Relaxed structures from a DFT study of a neutral B atom on Ga's site in clean GaN(000-1)-2×2 with Ga adatoms

They can include metastable forms and reference structures, such as a clean host or a free molecule. Learned potentials proposed many of the starting structures, and made any amorphous part.

A slab (BGa62H18N63), relaxed in r2SCAN+rVV10 with the first 45 atoms held:
144
Lattice="11.0051 0 0 -5.5026 9.5307 0 0 0 27.5" pbc="T T F"
H 3.243 0.852 6
H 8.646 2.382 6
H -0.883 3.12 6
H -2.26 4.028 6
H 3.143 5.559 6
H 4.619 6.297 6
H 3.243 7.205 6
H -2.359 8.736 6
H -0.883 9.474 6
N 3.668 0 6.337
N -1.834 3.177 6.337
N 3.668 6.354 6.337
H 9.171 0 6.707
H 0.917 1.588 6.707
H 6.42 1.588 6.707
H 3.668 3.177 6.707
H 0.917 4.765 6.707
H 6.42 4.765 6.707
H -1.834 6.354 6.707
H -4.585 7.942 6.707
H 0.917 7.942 6.707
Ga 3.668 0 8.277
Ga 9.171 0 8.277
Ga 0.917 1.588 8.277
Ga 6.42 1.588 8.277
Ga -1.834 3.177 8.277
Ga 3.668 3.177 8.277
Ga 0.917 4.765 8.277
Ga 6.42 4.765 8.277
Ga -1.834 6.354 8.277
Ga 3.668 6.354 8.277
Ga -4.585 7.942 8.277
Ga 0.917 7.942 8.277
N 1.834 0 8.915
N 7.337 0 8.915
N -0.917 1.588 8.915
N 4.586 1.588 8.915
N 1.834 3.177 8.915
N 7.337 3.177 8.915
N -0.917 4.765 8.915
N 4.585 4.765 8.915
N -3.668 6.354 8.915
N 1.834 6.354 8.915
N -0.917 7.942 8.915
N 4.585 7.942 8.915
Ga 7.338 0.001 10.848
Ga 1.835 3.179 10.849
Ga -3.668 6.355 10.848
Ga 4.584 1.585 10.869
Ga 10.085 1.591 10.86
Ga 7.34 3.175 10.86
Ga -0.919 4.763 10.869
Ga 4.582 4.768 10.861
Ga 1.838 6.352 10.86
Ga -0.92 7.944 10.86
Ga 4.584 7.941 10.869
Ga -3.665 9.53 10.86
N 9.17 0.004 11.508
N 0.917 1.588 11.497
N 6.424 1.589 11.508
N 3.668 3.179 11.507
N 9.168 3.173 11.514
N 0.92 4.766 11.507
N 6.419 4.764 11.497
N -1.836 6.357 11.508
N 3.667 6.351 11.513
N -4.581 7.944 11.508
N 0.917 7.941 11.497
N -1.836 9.526 11.513
Ga 0.919 1.591 13.434
Ga 6.416 4.765 13.434
Ga 0.919 7.939 13.434
Ga 9.169 0.009 13.453
Ga 6.428 1.585 13.452
Ga 3.666 3.182 13.452
Ga 9.164 3.171 13.458
Ga 0.923 4.765 13.453
Ga 3.666 6.349 13.458
Ga -1.841 6.36 13.453
Ga -4.577 7.946 13.452
Ga -1.836 9.521 13.458
N 1.829 0.015 14.111
N -0.901 1.591 14.111
N 4.588 1.585 14.053
N 1.829 3.167 14.105
N 7.325 3.188 14.111
N -0.922 4.766 14.053
N 4.597 4.765 14.106
N 7.326 6.342 14.109
N 1.828 6.364 14.106
N -0.901 7.938 14.111
N 4.588 7.947 14.053
N 1.829 9.516 14.109
Ga 4.59 1.58 15.973
Ga -0.927 4.766 15.973
Ga 4.59 7.951 15.973
Ga 1.828 0.032 16.064
Ga -0.887 1.599 16.064
Ga 1.827 3.164 16.059
Ga 7.312 3.198 16.064
Ga 4.6 4.765 16.061
Ga 7.312 6.333 16.063
Ga 1.827 6.366 16.061
Ga -0.887 7.931 16.064
Ga 1.828 9.499 16.063
N 9.18 0.006 16.621
N 6.421 1.577 16.621
N 3.678 3.16 16.609
N 9.161 3.182 16.621
N 0.898 4.765 16.609
N -1.845 6.349 16.621
N 3.678 6.371 16.609
N -4.585 7.953 16.621
N -1.825 9.524 16.621
N 0.927 1.606 16.875
N 6.4 4.766 16.875
N 0.927 7.925 16.875
Ga 3.754 0.078 18.54
Ga 6.309 1.553 18.541
Ga 3.757 3.023 18.531
Ga -1.809 3.29 18.541
Ga 0.739 4.765 18.531
Ga -1.809 6.24 18.541
Ga 3.757 6.508 18.531
Ga 6.309 7.977 18.541
Ga 3.754 9.452 18.541
Ga 0.959 1.661 18.948
Ga 6.337 4.765 18.948
Ga 0.958 7.871 18.948
N 4.604 1.555 19.241
N -0.955 4.765 19.241
N 4.604 7.975 19.241
N 7.418 0.076 19.313
N 9.982 1.621 19.313
N 7.362 3.068 19.313
N 1.995 3.455 19.307
N 4.264 4.765 19.306
N 1.995 6.075 19.307
N -3.644 6.462 19.313
N -1.024 7.909 19.313
N -3.587 9.455 19.313
B 2.751 4.765 19.575
Ga 8.254 1.588 20.262
Ga -2.751 7.942 20.262

A slab (BGa62H18N63), relaxed in r2SCAN+rVV10 with the first 45 atoms held:
144
Lattice="11.0051 0 0 -5.5026 9.5307 0 0 0 27.5" pbc="T T F"
H 3.243 0.852 6
H 8.646 2.382 6
H -0.883 3.12 6
H -2.26 4.028 6
H 3.143 5.559 6
H 4.619 6.297 6
H 3.243 7.205 6
H -2.359 8.736 6
H -0.883 9.474 6
N 3.668 0 6.337
N -1.834 3.177 6.337
N 3.668 6.354 6.337
H 9.171 0 6.707
H 0.917 1.588 6.707
H 6.42 1.588 6.707
H 3.668 3.177 6.707
H 0.917 4.765 6.707
H 6.42 4.765 6.707
H -1.834 6.354 6.707
H -4.585 7.942 6.707
H 0.917 7.942 6.707
Ga 3.668 0 8.277
Ga 9.171 0 8.277
Ga 0.917 1.588 8.277
Ga 6.42 1.588 8.277
Ga -1.834 3.177 8.277
Ga 3.668 3.177 8.277
Ga 0.917 4.765 8.277
Ga 6.42 4.765 8.277
Ga -1.834 6.354 8.277
Ga 3.668 6.354 8.277
Ga -4.585 7.942 8.277
Ga 0.917 7.942 8.277
N 1.834 0 8.915
N 7.337 0 8.915
N -0.917 1.588 8.915
N 4.586 1.588 8.915
N 1.834 3.177 8.915
N 7.337 3.177 8.915
N -0.917 4.765 8.915
N 4.585 4.765 8.915
N -3.668 6.354 8.915
N 1.834 6.354 8.915
N -0.917 7.942 8.915
N 4.585 7.942 8.915
Ga 7.339 0.001 10.848
Ga 1.835 3.179 10.848
Ga -3.669 6.356 10.848
Ga 4.583 1.586 10.87
Ga 10.084 1.591 10.86
Ga 7.342 3.176 10.86
Ga -0.918 4.762 10.87
Ga 4.582 4.766 10.86
Ga 1.836 6.351 10.86
Ga -0.92 7.946 10.86
Ga 4.585 7.941 10.87
Ga -3.665 9.529 10.86
N 9.171 0.005 11.511
N 0.916 1.588 11.494
N 6.424 1.589 11.502
N 3.666 3.18 11.511
N 9.17 3.172 11.517
N 0.921 4.765 11.511
N 6.419 4.764 11.495
N 3.666 6.35 11.508
N -1.836 6.358 11.502
N -4.581 7.945 11.511
N 0.917 7.941 11.495
N -1.838 9.527 11.517
Ga 0.917 1.589 13.428
Ga 6.431 1.589 13.444
Ga 6.42 4.765 13.432
Ga 3.662 6.344 13.449
Ga -1.84 6.364 13.444
Ga 0.917 7.942 13.432
Ga 9.17 0.007 13.459
Ga 3.663 3.182 13.459
Ga 9.17 3.17 13.464
Ga 0.924 4.763 13.459
Ga -4.579 7.945 13.459
Ga -1.84 9.526 13.464
N 4.594 1.589 14.047
N -0.921 4.773 14.047
N 4.582 7.936 14.047
N 1.822 0.021 14.121
N -0.893 1.588 14.121
N 1.822 3.156 14.12
N 7.329 3.188 14.106
N 4.599 4.766 14.106
N 7.331 6.342 14.104
N 1.828 6.366 14.106
N -0.904 7.941 14.106
N 1.827 9.52 14.104
Ga 4.61 1.589 15.965
Ga -0.929 4.787 15.965
Ga 4.573 7.921 15.965
Ga 1.816 0.031 16.08
Ga -0.882 1.588 16.08
Ga 1.817 3.146 16.079
Ga 7.324 3.198 16.061
Ga 4.61 4.766 16.06
Ga 7.325 6.332 16.059
Ga 1.822 6.375 16.061
Ga -0.893 7.941 16.06
Ga 1.821 9.51 16.059
N 3.675 0.013 16.586
N 6.429 1.588 16.636
N -1.826 3.189 16.586
N 3.674 3.164 16.587
N 0.903 4.764 16.587
N 3.664 6.346 16.636
N -1.839 6.362 16.636
N 6.406 7.943 16.586
N 3.676 9.519 16.587
N 6.42 4.766 16.866
N 0.917 7.942 16.866
N 0.917 1.588 17.001
Ga 3.7 0.167 18.493
Ga 3.7 3.01 18.493
Ga -1.706 3.288 18.493
Ga 0.757 4.709 18.494
Ga 6.259 7.998 18.493
Ga 3.796 9.42 18.493
Ga 6.349 1.588 18.578
Ga -1.799 6.293 18.578
Ga 3.704 6.415 18.578
B 0.918 1.586 18.699
Ga 6.419 4.765 18.943
Ga 0.917 7.942 18.943
N 1.759 0.129 19.098
N -0.77 1.588 19.1
N 1.761 3.049 19.1
N 4.617 1.589 19.224
N -0.933 4.793 19.224
N 4.569 7.915 19.223
N 7.483 0.118 19.298
N 7.483 3.059 19.298
N 4.41 4.698 19.298
N 1.863 6.168 19.298
N -3.639 6.54 19.298
N -1.093 8.01 19.298
Ga 8.458 1.588 20.201
Ga 2.649 4.588 20.201
Ga -2.853 8.119 20.2

A slab (BGa62H18N63), relaxed in r2SCAN+rVV10 with the first 45 atoms held:
144
Lattice="11.0051 0 0 -5.5026 9.5307 0 0 0 27.5" pbc="T T F"
H 3.243 0.852 6
H 8.646 2.382 6
H -0.883 3.12 6
H -2.26 4.028 6
H 3.143 5.559 6
H 4.619 6.297 6
H 3.243 7.205 6
H -2.359 8.736 6
H -0.883 9.474 6
N 3.668 0 6.337
N -1.834 3.177 6.337
N 3.668 6.354 6.337
H 9.171 0 6.707
H 0.917 1.588 6.707
H 6.42 1.588 6.707
H 3.668 3.177 6.707
H 0.917 4.765 6.707
H 6.42 4.765 6.707
H -1.834 6.354 6.707
H -4.585 7.942 6.707
H 0.917 7.942 6.707
Ga 3.668 0 8.277
Ga 9.171 0 8.277
Ga 0.917 1.588 8.277
Ga 6.42 1.588 8.277
Ga -1.834 3.177 8.277
Ga 3.668 3.177 8.277
Ga 0.917 4.765 8.277
Ga 6.42 4.765 8.277
Ga -1.834 6.354 8.277
Ga 3.668 6.354 8.277
Ga -4.585 7.942 8.277
Ga 0.917 7.942 8.277
N 1.834 0 8.915
N 7.337 0 8.915
N -0.917 1.588 8.915
N 4.586 1.588 8.915
N 1.834 3.177 8.915
N 7.337 3.177 8.915
N -0.917 4.765 8.915
N 4.585 4.765 8.915
N -3.668 6.354 8.915
N 1.834 6.354 8.915
N -0.917 7.942 8.915
N 4.585 7.942 8.915
Ga 7.335 0.003 10.848
Ga 1.835 3.178 10.847
Ga -3.668 6.354 10.848
Ga 1.84 0.001 10.863
Ga -0.919 1.59 10.86
Ga 4.584 1.586 10.867
Ga 7.337 3.175 10.863
Ga -0.917 4.763 10.868
Ga 4.583 4.767 10.859
Ga 1.839 6.351 10.863
Ga -0.921 7.947 10.86
Ga 4.583 7.939 10.868
N 3.669 0 11.521
N 9.168 0.003 11.503
N 0.918 1.59 11.5
N 6.418 1.589 11.515
N 3.668 3.179 11.508
N 9.169 3.174 11.506
N 0.922 4.763 11.511
N 6.416 4.764 11.5
N 3.669 6.347 11.516
N -1.834 6.358 11.503
N -4.582 7.944 11.5
N 0.916 7.942 11.493
Ga 9.163 0.006 13.446
Ga 0.922 1.592 13.44
Ga 3.666 3.181 13.449
Ga 9.168 3.171 13.447
Ga 6.414 4.763 13.44
Ga -1.835 6.363 13.446
Ga -4.579 7.942 13.442
Ga 0.915 7.946 13.428
Ga 3.669 0.003 13.469
Ga 6.417 1.589 13.464
Ga 0.929 4.759 13.458
Ga 3.668 6.34 13.463
N -0.918 4.766 14.047
N 4.586 7.943 14.047
N 1.827 0.007 14.095
N -0.905 1.587 14.096
N 4.578 1.602 14.097
N 1.843 3.163 14.13
N 7.333 3.186 14.095
N 4.593 4.75 14.131
N 7.332 6.343 14.094
N 1.825 6.368 14.089
N -0.903 7.945 14.109
N 1.825 9.521 14.107
Ga 1.82 0.013 16.04
Ga -0.895 1.584 16.044
Ga 4.568 1.619 16.035
Ga 7.332 3.195 16.04
Ga -0.916 4.768 15.967
Ga 7.329 6.332 16.043
Ga 1.817 6.383 16.034
Ga 4.584 7.943 15.967
Ga 1.846 3.153 16.093
Ga 4.6 4.743 16.094
Ga -0.892 7.952 16.064
Ga 1.813 9.514 16.063
N 3.662 0.007 16.618
N 6.417 1.597 16.618
N -1.828 3.18 16.607
N 0.915 4.771 16.582
N -1.829 6.354 16.616
N 3.664 6.358 16.581
N 6.414 7.938 16.607
N 3.666 9.526 16.616
N 0.912 1.575 16.82
N 3.663 3.187 16.816
N 6.434 4.764 16.82
N 0.919 7.939 16.856
B 3.724 3.083 18.411
Ga 3.687 0.208 18.535
Ga 6.23 1.676 18.535
Ga -1.756 3.283 18.523
Ga 0.851 4.748 18.492
Ga -1.752 6.25 18.534
Ga 3.716 6.403 18.491
Ga 6.288 7.927 18.524
Ga 3.716 9.407 18.534
Ga 0.957 1.589 18.865
Ga 6.4 4.731 18.865
Ga 0.925 7.929 18.934
N 4.417 1.881 18.973
N 2.096 3.211 19.062
N 4.425 4.555 19.061
N -0.863 4.759 19.203
N 4.564 7.892 19.203
N 7.336 0.141 19.291
N 9.985 1.579 19.283
N 7.408 3.084 19.294
N 1.921 6.204 19.303
N -3.609 6.438 19.283
N -1.039 8.014 19.29
N -3.624 9.422 19.293
Ga 2.837 4.617 20.131
Ga 8.256 1.592 20.213
Ga -2.756 7.942 20.213

A slab (BGa62H18N63), relaxed in r2SCAN+rVV10 with the first 45 atoms held:
144
Lattice="11.0051 0 0 -5.5026 9.5307 0 0 0 27.5" pbc="T T F"
H 3.243 0.852 6
H 8.646 2.382 6
H -0.883 3.12 6
H -2.26 4.028 6
H 3.143 5.559 6
H 4.619 6.297 6
H 3.243 7.205 6
H -2.359 8.736 6
H -0.883 9.474 6
N 3.668 0 6.337
N -1.834 3.177 6.337
N 3.668 6.354 6.337
H 9.171 0 6.707
H 0.917 1.588 6.707
H 6.42 1.588 6.707
H 3.668 3.177 6.707
H 0.917 4.765 6.707
H 6.42 4.765 6.707
H -1.834 6.354 6.707
H -4.585 7.942 6.707
H 0.917 7.942 6.707
Ga 3.668 0 8.277
Ga 9.171 0 8.277
Ga 0.917 1.588 8.277
Ga 6.42 1.588 8.277
Ga -1.834 3.177 8.277
Ga 3.668 3.177 8.277
Ga 0.917 4.765 8.277
Ga 6.42 4.765 8.277
Ga -1.834 6.354 8.277
Ga 3.668 6.354 8.277
Ga -4.585 7.942 8.277
Ga 0.917 7.942 8.277
N 1.834 0 8.915
N 7.337 0 8.915
N -0.917 1.588 8.915
N 4.586 1.588 8.915
N 1.834 3.177 8.915
N 7.337 3.177 8.915
N -0.917 4.765 8.915
N 4.585 4.765 8.915
N -3.668 6.354 8.915
N 1.834 6.354 8.915
N -0.917 7.942 8.915
N 4.585 7.942 8.915
Ga 7.337 0.002 10.844
Ga 1.835 3.178 10.846
Ga -3.667 6.355 10.844
Ga 1.836 0.008 10.866
Ga -0.911 1.594 10.866
Ga 4.578 1.592 10.872
Ga 7.338 3.175 10.856
Ga -0.911 4.761 10.873
Ga 4.576 4.762 10.865
Ga 1.836 6.344 10.865
Ga -0.919 7.943 10.856
Ga 4.585 7.941 10.863
N 9.172 0.006 11.496
N 0.926 1.603 11.529
N 6.419 1.589 11.5
N 3.651 3.18 11.538
N 9.167 3.175 11.501
N 0.929 4.752 11.538
N 6.415 4.765 11.488
N -1.833 6.354 11.5
N 3.667 6.352 11.503
N -4.581 7.946 11.496
N 0.919 7.938 11.487
N -1.834 9.526 11.501
Ga 9.17 0.012 13.437
Ga 6.418 1.589 13.443
Ga 9.163 3.172 13.439
Ga 6.412 4.765 13.421
Ga -1.833 6.353 13.443
Ga 3.667 6.351 13.441
Ga -4.575 7.948 13.437
Ga 0.921 7.936 13.421
Ga -1.834 9.522 13.439
Ga 0.934 1.618 13.482
Ga 3.629 3.181 13.496
Ga 0.941 4.733 13.496
N 4.578 1.589 14.043
N -0.913 4.759 14.043
N 4.588 7.946 14.034
N 1.834 0.013 14.079
N -0.906 1.594 14.079
N 7.325 3.189 14.081
N 4.591 4.764 14.089
N 7.33 6.342 14.086
N 1.83 6.358 14.089
N -0.901 7.939 14.081
N 1.828 9.519 14.086
N 1.826 3.163 14.341
Ga 1.835 0.097 16.02
Ga -0.834 1.638 16.02
Ga 4.512 1.614 15.959
B 1.845 3.195 16.003
Ga 7.311 3.201 16.025
Ga -0.859 4.715 15.959
Ga 4.542 4.747 16.029
Ga 1.839 6.307 16.029
Ga 7.327 6.334 16.034
Ga -0.884 7.932 16.025
Ga 4.595 7.959 15.95
Ga 1.822 9.512 16.034
N 3.398 3.186 16.503
N 1.06 4.536 16.503
N 9.2 0.035 16.58
N 6.374 1.599 16.578
N 9.158 3.178 16.584
N -1.802 6.32 16.578
N 3.679 6.373 16.587
N -4.57 7.985 16.58
N -1.827 9.52 16.584
N 1.047 1.814 16.689
N 6.376 4.757 16.818
N 0.931 7.9 16.818
Ga 3.652 3.085 18.435
Ga 0.845 4.706 18.435
Ga 3.734 0.111 18.495
Ga 6.292 1.607 18.5
Ga -1.771 3.289 18.495
Ga -1.754 6.252 18.5
Ga 3.734 6.467 18.502
Ga 6.3 7.953 18.494
Ga 3.738 9.432 18.494
Ga 0.94 1.629 18.866
Ga 6.405 4.764 18.895
Ga 0.923 7.929 18.895
N 4.561 1.632 19.133
N -0.867 4.766 19.133
N 9.987 1.596 19.239
N 4.451 4.758 19.233
N 1.895 6.234 19.233
N 4.59 7.95 19.196
N -3.611 9.447 19.239
N 7.395 0.11 19.253
N 7.405 3.081 19.27
N 1.894 3.28 19.313
N -3.602 6.459 19.254
N -1.034 7.953 19.27
Ga 8.268 1.589 20.195
Ga 2.753 4.768 20.209
Ga -2.758 7.954 20.195

A slab (BGa62H18N63), relaxed in r2SCAN+rVV10 with the first 45 atoms held:
144
Lattice="11.0051 0 0 -5.5026 9.5307 0 0 0 27.5" pbc="T T F"
H 3.243 0.852 6
H 8.646 2.382 6
H -0.883 3.12 6
H -2.26 4.028 6
H 3.143 5.559 6
H 4.619 6.297 6
H 3.243 7.205 6
H -2.359 8.736 6
H -0.883 9.474 6
N 3.668 0 6.337
N -1.834 3.177 6.337
N 3.668 6.354 6.337
H 9.171 0 6.707
H 0.917 1.588 6.707
H 6.42 1.588 6.707
H 3.668 3.177 6.707
H 0.917 4.765 6.707
H 6.42 4.765 6.707
H -1.834 6.354 6.707
H -4.585 7.942 6.707
H 0.917 7.942 6.707
Ga 3.668 0 8.277
Ga 9.171 0 8.277
Ga 0.917 1.588 8.277
Ga 6.42 1.588 8.277
Ga -1.834 3.177 8.277
Ga 3.668 3.177 8.277
Ga 0.917 4.765 8.277
Ga 6.42 4.765 8.277
Ga -1.834 6.354 8.277
Ga 3.668 6.354 8.277
Ga -4.585 7.942 8.277
Ga 0.917 7.942 8.277
N 1.834 0 8.915
N 7.337 0 8.915
N -0.917 1.588 8.915
N 4.586 1.588 8.915
N 1.834 3.177 8.915
N 7.337 3.177 8.915
N -0.917 4.765 8.915
N 4.585 4.765 8.915
N -3.668 6.354 8.915
N 1.834 6.354 8.915
N -0.917 7.942 8.915
N 4.585 7.942 8.915
Ga -3.667 6.357 10.844
Ga 1.847 0.002 10.865
Ga 7.33 0.007 10.853
Ga 4.584 1.586 10.864
Ga 10.083 1.591 10.855
Ga 1.844 3.175 10.853
Ga 7.333 3.169 10.865
Ga -0.919 4.763 10.864
Ga 4.58 4.758 10.865
Ga 1.838 6.351 10.855
Ga 4.584 7.94 10.864
Ga -0.922 7.954 10.865
N 3.676 0.013 11.546
N 9.166 0.003 11.498
N 0.915 1.587 11.484
N 6.404 1.589 11.541
N 3.677 3.164 11.541
N 9.165 3.174 11.503
N 0.922 4.763 11.498
N 6.42 4.766 11.484
N 3.668 6.347 11.503
N -1.833 6.36 11.498
N -4.581 7.946 11.498
N 0.917 7.94 11.484
Ga 9.16 0.006 13.439
Ga 0.914 1.588 13.415
Ga 9.16 3.171 13.444
Ga 0.928 4.759 13.439
Ga 6.421 4.768 13.415
Ga 3.668 6.341 13.444
Ga -1.834 6.366 13.439
Ga -4.575 7.949 13.439
Ga 0.918 7.94 13.415
Ga 3.684 0.027 13.506
Ga 6.388 1.588 13.501
Ga 3.684 3.15 13.501
N -0.917 4.766 14.038
N 4.586 7.942 14.038
N 1.83 0.017 14.086
N -0.907 1.588 14.08
N 1.83 3.159 14.084
N 7.323 3.189 14.086
N 4.603 4.759 14.086
N 7.331 6.345 14.078
N 1.828 6.363 14.08
N -0.9 7.947 14.086
N 1.821 9.519 14.084
N 4.586 1.589 14.31
B 4.586 1.589 15.933
Ga 7.252 0.001 16.025
Ga 1.877 0.072 16.027
Ga -0.902 1.588 16.023
Ga 1.877 3.104 16.025
Ga 7.252 3.175 16.026
Ga 4.626 4.691 16.026
Ga -0.917 4.765 15.956
Ga 7.329 6.341 16.022
Ga 1.826 6.367 16.023
Ga 4.585 7.942 15.956
Ga -0.876 8.015 16.027
N 3.804 0.235 16.492
N 6.148 1.588 16.493
N 3.804 2.942 16.493
N 9.126 0.007 16.574
N 9.126 3.169 16.573
N 0.946 4.73 16.573
N 3.684 6.311 16.573
N -1.819 6.396 16.573
N -4.556 7.977 16.574
N 0.905 1.589 16.821
N 6.426 4.776 16.821
N 0.923 7.932 16.821
Ga 3.758 0.155 18.447
Ga 6.24 1.588 18.447
Ga 3.758 3.021 18.447
Ga -1.783 3.28 18.489
Ga 0.801 4.758 18.489
Ga -1.771 6.257 18.489
Ga 3.732 6.45 18.489
Ga 6.304 7.949 18.489
Ga 3.719 9.427 18.489
Ga 0.911 1.588 18.887
Ga 6.422 4.77 18.887
Ga 0.92 7.937 18.887
N 7.376 0.112 19.215
N 7.376 3.065 19.215
N 1.911 3.267 19.215
N 4.468 4.744 19.215
N -0.917 4.765 19.166
N 4.585 7.942 19.166
N -1.034 7.963 19.215
N -3.592 9.44 19.215
N 4.585 1.588 19.275
N 9.956 1.588 19.263
N 1.9 6.239 19.263
N -3.603 6.468 19.264
Ga 8.214 1.588 20.169
Ga 2.771 4.731 20.169
Ga -2.731 7.977 20.169

A slab (BGa62H18N63), relaxed in r2SCAN+rVV10 with the first 45 atoms held:
144
Lattice="11.0051 0 0 -5.5026 9.5307 0 0 0 27.5" pbc="T T F"
H 3.243 0.852 6
H 8.646 2.382 6
H -0.883 3.12 6
H -2.26 4.028 6
H 3.143 5.559 6
H 4.619 6.297 6
H 3.243 7.205 6
H -2.359 8.736 6
H -0.883 9.474 6
N 3.668 0 6.337
N -1.834 3.177 6.337
N 3.668 6.354 6.337
H 9.171 0 6.707
H 0.917 1.588 6.707
H 6.42 1.588 6.707
H 3.668 3.177 6.707
H 0.917 4.765 6.707
H 6.42 4.765 6.707
H -1.834 6.354 6.707
H -4.585 7.942 6.707
H 0.917 7.942 6.707
Ga 3.668 0 8.277
Ga 9.171 0 8.277
Ga 0.917 1.588 8.277
Ga 6.42 1.588 8.277
Ga -1.834 3.177 8.277
Ga 3.668 3.177 8.277
Ga 0.917 4.765 8.277
Ga 6.42 4.765 8.277
Ga -1.834 6.354 8.277
Ga 3.668 6.354 8.277
Ga -4.585 7.942 8.277
Ga 0.917 7.942 8.277
N 1.834 0 8.915
N 7.337 0 8.915
N -0.917 1.588 8.915
N 4.586 1.588 8.915
N 1.834 3.177 8.915
N 7.337 3.177 8.915
N -0.917 4.765 8.915
N 4.585 4.765 8.915
N -3.668 6.354 8.915
N 1.834 6.354 8.915
N -0.917 7.942 8.915
N 4.585 7.942 8.915
Ga 7.344 0.002 10.841
Ga -3.67 6.362 10.841
Ga 1.82 0.032 10.892
Ga -0.882 1.592 10.892
Ga 4.588 1.587 10.856
Ga 1.817 3.148 10.878
Ga 7.347 3.176 10.853
Ga -0.92 4.767 10.856
Ga 4.58 4.763 10.853
Ga 1.835 6.347 10.853
Ga 4.583 7.938 10.856
Ga -0.923 7.95 10.853
N 3.661 0.003 11.49
N 9.179 0.006 11.484
N 6.426 1.59 11.486
N -1.828 3.173 11.49
N 3.662 3.175 11.484
N 0.918 4.759 11.484
N 6.419 4.765 11.48
N 3.666 6.349 11.492
N -1.836 6.36 11.486
N 0.917 7.942 11.48
N -4.584 7.952 11.484
N 0.918 1.589 11.737
Ga 3.609 0.045 13.422
Ga 9.24 0.03 13.417
B 0.918 1.59 13.406
Ga 6.439 1.589 13.422
Ga -1.766 3.148 13.422
Ga 3.609 3.133 13.416
Ga 0.909 4.692 13.416
Ga 6.42 4.766 13.408
Ga 3.659 6.337 13.427
Ga -1.844 6.371 13.421
Ga 0.917 7.943 13.408
Ga -4.594 8.017 13.417
N 1.695 0.241 13.981
N -0.639 1.589 13.981
N 4.597 1.589 14.023
N 1.696 2.937 13.979
N -0.922 4.776 14.023
N 4.58 7.933 14.023
N 7.375 3.181 14.061
N 4.57 4.73 14.061
N 1.811 6.322 14.061
N 7.314 6.386 14.06
N -0.933 7.978 14.061
N 1.873 9.527 14.06
Ga 4.587 1.589 15.938
Ga -0.917 4.767 15.938
Ga 4.586 7.942 15.938
Ga 1.792 0.073 15.961
Ga -0.833 1.589 15.961
Ga 1.793 3.105 15.96
Ga 7.335 3.197 16.009
Ga 4.604 4.758 16.009
Ga 7.321 6.343 16.008
Ga 1.818 6.366 16.009
Ga -0.899 7.951 16.009
Ga 1.833 9.512 16.008
N 3.643 0.007 16.546
N 9.19 0.02 16.546
N -1.815 3.158 16.546
N 3.642 3.171 16.547
N 0.925 4.74 16.547
N -4.577 7.968 16.546
N 6.419 1.589 16.568
N -1.834 6.354 16.568
N 3.669 6.355 16.568
N 0.918 1.589 16.843
N 6.42 4.766 16.799
N 0.918 7.943 16.799
Ga 3.713 0.105 18.471
Ga 6.296 1.589 18.486
Ga 3.713 3.073 18.471
Ga -1.766 3.268 18.471
Ga 0.805 4.752 18.471
Ga -1.772 6.247 18.486
Ga 3.731 6.462 18.486
Ga 6.307 7.956 18.471
Ga 3.737 9.44 18.471
Ga 0.918 1.589 18.905
Ga 6.42 4.766 18.884
Ga 0.918 7.943 18.884
N 7.4 0.105 19.244
N 4.576 1.589 19.154
N 7.4 3.073 19.244
N -0.912 4.757 19.154
N 4.464 4.763 19.244
N 1.893 6.247 19.244
N -3.609 6.461 19.244
N -1.039 7.945 19.244
N 4.591 7.951 19.154
N 9.97 1.589 19.263
N 1.894 3.28 19.263
N -3.609 9.428 19.263
Ga 8.254 1.589 20.191
Ga 2.752 4.766 20.191
Ga -2.751 7.943 20.191
